Relaxed point defects in Sn2CPO6 (P21/c)

Each is one defect in a periodic cell, named by the atoms that it adds and removes. Nearby atoms may have rearranged, and its site needn't be the most stable one. Unless it was free, the lattice is the bulk crystal's, which may come from another functional.

O in place of one P atom (C16O97P15Sn32, charge -4, atomic moments summing to 0.8 μB), loosely relaxed in r2SCAN:
160
Lattice="9.5046 -5.8989 -0.1027 9.5046 5.8989 -0.1027 2.6075 0 22.0721" pbc="T T T"
O 12.002 -1.083 0.197
C 11.694 -2.299 0.315
O 16.652 -1.158 0.41
C 11.804 3.682 0.373
O 2.668 -1.027 0.494
C 6.814 3.528 0.494
C 6.776 -2.537 0.633
O 7.409 -1.468 0.805
O 10.847 -2.786 1.108
Sn 5.942 0.444 1.071
Sn 10.615 0.897 1.138
O 5.877 2.979 1.128
O 10.883 3.177 1.094
Sn 10.72 -5.181 1.161
Sn 15.243 0.526 1.301
O 5.835 -2.967 1.36
O 17.037 0.917 2.329
O 12.286 0.991 2.385
O 7.544 0.862 2.476
O 2.865 0.989 2.486
O 9.562 -4.035 3.509
O 9.592 1.878 3.452
O 14.286 1.823 3.603
P 8.063 -4.355 3.72
P 8.095 1.524 3.714
P 12.766 1.575 3.716
Sn 15.063 -2.099 3.844
P 3.299 1.577 3.828
O 4.815 1.836 3.769
Sn 5.518 -2.062 3.939
Sn 10.254 -2.019 3.858
Sn 10.252 3.891 3.889
O 12.145 -2.961 4.016
O 12.141 2.945 4.028
O 7.4 -3.012 4.065
O 7.446 2.882 4.056
O 12.473 0.549 4.822
O 17.381 0.531 4.765
O 2.978 0.543 4.924
O 7.973 0.555 4.904
O 14.913 -2.358 5.964
O 10.034 -2.349 5.97
O 10.035 3.53 5.992
O 5.359 -2.4 6.078
O 5.736 0.002 6.838
O 15.233 0.038 6.764
Sn 17.144 0.958 6.812
O 0.97 -0.01 6.941
O 10.477 0.001 6.851
Sn 12.374 0.919 6.887
Sn 7.634 0.958 6.933
Sn 2.872 0.912 6.985
P 9.845 -1.372 7.124
P 14.631 -1.344 7.066
P 9.836 4.523 7.134
P 5.12 -1.368 7.172
O 13.102 -1.102 7.233
O 17.833 -1.075 7.272
O 3.598 -1.099 7.376
O 8.337 -1.075 7.381
O 10.382 -2.013 8.413
O 15.118 -1.914 8.406
O 10.367 3.901 8.434
O 5.629 -1.927 8.511
Sn 12.194 -2.295 9.42
Sn 12.176 3.581 9.434
Sn 7.425 -2.197 9.529
O 12.086 -0.029 9.646
Sn 7.395 3.696 9.561
O 7.234 0.111 9.714
O 16.775 0.089 9.667
O 2.532 0.016 9.771
C 11.131 -5.447 10.431
C 11.138 0.435 10.353
C 15.832 0.556 10.374
O 10.748 1.62 10.357
O 15.456 1.747 10.404
O 10.731 -4.26 10.503
C 6.331 0.551 10.48
O 5.931 1.737 10.548
O 15.467 -1.64 11.241
O 10.84 -1.754 11.254
C 10.407 -0.57 11.278
C 15.086 -0.441 11.287
O 10.863 4.152 11.309
O 6.082 -1.65 11.364
C 5.67 -0.466 11.429
C 10.462 5.337 11.375
O 9.429 -0.182 11.965
O 19.06 -0.139 12.047
O 14.147 -0.015 12.01
O 4.764 -0.061 12.206
Sn 9.293 -3.795 12.503
Sn 13.956 -3.715 12.492
Sn 9.226 2.01 12.544
Sn 13.958 2.207 12.542
O 11.141 1.619 13.313
O 15.865 1.877 13.341
O 11.125 -4.02 13.468
O 6.307 2.015 13.488
O 17.927 0.987 14.332
O 8.456 1.205 14.371
O 13.304 1.166 14.418
O 3.696 0.973 14.526
P 16.404 1.263 14.65
P 11.689 -4.677 14.744
P 11.732 1.119 14.652
P 6.989 1.42 14.741
Sn 13.723 -1.053 14.91
Sn 18.63 -1.037 14.863
O 11.495 -0.347 14.958
O 15.789 -0.085 14.993
O 11.072 5.744 15.004
Sn 4.582 -1.003 15.096
O 6.367 0.079 15.139
O 11.321 2.087 15.752
O 16.282 2.299 15.762
O 11.547 -3.728 15.916
O 6.847 2.434 15.889
Sn 8.843 -1.551 16.578
O 18.409 -0.409 16.88
O 13.588 -0.818 16.976
O 4.278 -0.52 17.085
O 9.168 -3.372 17.576
O 9.505 3.154 17.601
O 14.169 2.984 17.732
O 14.287 -3.103 17.798
O 9.345 0.652 17.941
Sn 11.179 1.816 17.876
Sn 6.703 2.026 17.948
Sn 16.424 2.129 17.917
Sn 10.994 -4.122 17.963
P 18.345 -1.475 17.986
P 13.497 -1.83 18.128
O 7.229 -1.686 18.083
O 10.007 -0.674 18.131
P 13.609 4.332 18.122
O 16.845 -1.828 18.274
O 12.049 -2.264 18.406
O 12.081 4.22 18.431
O 18.917 -0.931 19.294
O 14.042 -1.138 19.392
O 4.703 -0.977 19.52
Sn 6.859 -0.63 19.779
Sn 10.636 -0.71 20.216
Sn 15.915 -0.611 20.19
Sn 11.369 5.287 20.187
O 10.311 -2.961 20.498
O 15.912 -2.857 20.673
O 16.008 3.167 20.69
O 8.612 -0.553 20.807
O 11.115 3.099 20.87
C 9.739 -3.443 21.509
C 15.04 -3.296 21.469
O 18.926 1.24 21.511
O 14.732 1.521 21.516
C 15.117 2.728 21.458
O 5.22 1.393 21.68
C 10.29 2.617 21.685
O 10.136 1.377 21.862
